Relaxed structures: WSe2 on PtTe2

In the stack, the two sheets are strained by up to about 3% to share a cell.

The stack (Pt3Se8Te6W4), relaxed in r2SCAN+rVV10:
21
Lattice="6.7357 0 0 -3.3679 5.8333 0 0 0 23.8114" pbc="T T F"
Te -1.12 1.944 6.962
Te 2.244 3.891 6.963
Te -1.124 5.832 6.963
Pt 0 -0.001 8.408
Pt 3.368 1.945 8.398
Pt 0 3.889 8.406
Te 4.485 0.006 9.847
Te 1.132 1.944 9.842
Te 4.488 3.883 9.849
Se 0.303 2.116 13.505
Se 3.676 2.113 13.493
Se -1.371 5.034 13.497
Se 1.997 5.027 13.5
W 0.311 0.17 15.146
W 3.679 0.17 15.144
W -1.377 3.088 15.146
W 1.994 3.085 15.145
Se 0.31 2.115 16.791
Se 3.678 2.114 16.789
Se -1.373 5.032 16.79
Se 1.995 5.031 16.79
